Relaxed crystal structures

Pd2AuHg (Fm-3m), relaxed in r2SCAN:
{"group": "Fm-3m", "cell": {"a": 6.461}, "sites": [["Pd", "8c", 0.25, 0.25, 0.25], ["Au", "4a", 0, 0, 0], ["Hg", "4b", 0.5, 0.5, 0.5]]}

Pd2CuSn (Fm-3m), relaxed in r2SCAN:
{"group": "Fm-3m", "cell": {"a": 6.266}, "sites": [["Pd", "8c", 0.25, 0.25, 0.25], ["Cu", "4a", 0, 0, 0], ["Sn", "4b", 0.5, 0.5, 0.5]]}

Pd2InGa (Fm-3m), relaxed in r2SCAN:
{"group": "Fm-3m", "cell": {"a": 6.364}, "sites": [["Pd", "8c", 0.25, 0.25, 0.25], ["Ga", "4a", 0, 0, 0], ["In", "4b", 0.5, 0.5, 0.5]]}

Pd2InGa (P63/mmc), relaxed in r2SCAN:
{"group": "P6_3/mmc", "cell": {"a": 4.175, "c": 9.089}, "sites": [["Pd", "4f", "1/3", "2/3", 0.5914], ["Ga", "2a", 0, 0, 0], ["In", "2c", "1/3", "2/3", 0.25]]}

Pd2GaSn (P63/mmc), relaxed in r2SCAN:
{"group": "P6_3/mmc", "cell": {"a": 4.245, "c": 8.826}, "sites": [["Pd", "4f", "1/3", "2/3", 0.5904], ["Ga", "2a", 0, 0, 0], ["Sn", "2c", "1/3", "2/3", 0.25]]}

Pd2GaSn (P21), relaxed in r2SCAN:
{"group": "P2_1", "cell": {"a": 5.107, "b": 5.112, "c": 5.12, "beta": 92.32}, "sites": [["Pd", "2a", 0.132, 0.143, 0.8791], ["Pd", "2a", 0.3444, 0.8668, 0.4029], ["Ga", "2a", 0.8411, 0.8425, 0.5854], ["Sn", "2a", 0.6594, 0.1526, 0.0971]]}

Pd2InGa (P21), relaxed in r2SCAN:
{"group": "P2_1", "cell": {"a": 5.067, "b": 5.105, "c": 5.076, "beta": 92.56}, "sites": [["Pd", "2a", 0.1347, 0.143, 0.8757], ["Pd", "2a", 0.3486, 0.8668, 0.4054], ["Ga", "2a", 0.8387, 0.8399, 0.5911], ["In", "2a", 0.6589, 0.1503, 0.0906]]}

Pd2GaSn (P21/m), relaxed in r2SCAN:
{"group": "P2_1/m", "cell": {"a": 6.023, "b": 3.661, "c": 6.424, "beta": 89.75}, "sites": [["Pd", "2e", -0.0014, 0.25, 0.21], ["Pd", "2e", 0.515, 0.25, 0.3207], ["Ga", "2e", 0.1909, 0.25, 0.5746], ["Sn", "2e", 0.6952, 0.25, 0.9121]]}

Pd2GaSn (Pmn21), relaxed in r2SCAN:
{"group": "Pmn2_1", "cell": {"a": 3.59, "b": 6.062, "c": 6.462}, "sites": [["Pd", "2a", 0, 0.7739, 0.19], ["Pd", "2a", 0, 0.2419, 0.3128], ["Ga", "2a", 0, 0.9402, 0.583], ["Sn", "2a", 0, 0.4358, 0.9274]]}

Pd2GaSn (Pmc21), relaxed in r2SCAN:
{"group": "Pmc2_1", "cell": {"a": 3.528, "b": 6.639, "c": 6.038}, "sites": [["Pd", "2a", 0, 0.9253, 0.005], ["Pd", "2b", 0.5, 0.5519, 1.0019], ["Ga", "2a", 0, 0.3364, 0.2066], ["Sn", "2b", 0.5, 0.1776, 0.8273]]}

Pd2GaSi (P21), relaxed in r2SCAN:
{"group": "P2_1", "cell": {"a": 4.876, "b": 4.844, "c": 4.863, "beta": 88.37}, "sites": [["Pd", "2a", 0.1495, 0.143, 0.9038], ["Pd", "2a", 0.3643, 0.8601, 0.3847], ["Ga", "2a", 0.8488, 0.8522, 0.5899], ["Si", "2a", 0.6596, 0.1619, 0.0953]]}

Pd2PtSn (P4/mmm), relaxed in r2SCAN:
{"group": "P4/mmm", "cell": {"a": 3.991, "c": 4.043}, "sites": [["Sn", "1a", 0, 0, 0], ["Pt", "1c", 0.5, 0.5, 0], ["Pd", "2e", 0, 0.5, 0.5]]}

Pd2GaSb (Pmn21), relaxed in r2SCAN:
{"group": "Pmn2_1", "cell": {"a": 3.712, "b": 6.048, "c": 6.363}, "sites": [["Pd", "2a", 0, 0.7744, 0.19], ["Pd", "2a", 0, 0.2416, 0.3139], ["Ga", "2a", 0, 0.9431, 0.593], ["Sb", "2a", 0, 0.434, 0.9241]]}

Pd2InGa (P63/mmc), relaxed in PBEsol:
{"group": "P6_3/mmc", "cell": {"a": 4.166, "c": 8.962}, "sites": [["Pd", "4f", "1/3", "2/3", 0.5908], ["Ga", "2a", 0, 0, 0], ["In", "2c", "1/3", "2/3", 0.25]]}

Pd2InGa (P4/mmm), relaxed in r2SCAN:
{"group": "P4/mmm", "cell": {"a": 3.088, "c": 6.708}, "sites": [["Ga", "1a", 0, 0, 0], ["In", "1b", 0, 0, 0.5], ["Pd", "2h", 0.5, 0.5, 0.2192]]}

Pd2InGa (P21/c), relaxed in r2SCAN:
{"group": "P2_1/c", "cell": {"a": 7.342, "b": 6.054, "c": 7.285, "beta": 121.83}, "sites": [["Pd", "4e", 0.1889, 0.0092, 0.2149], ["Pd", "4e", 0.2543, 0.5247, 0.3399], ["Ga", "4e", 0.0822, 0.6826, 0.955], ["In", "4e", 0.4275, 0.1886, 0.6331]]}
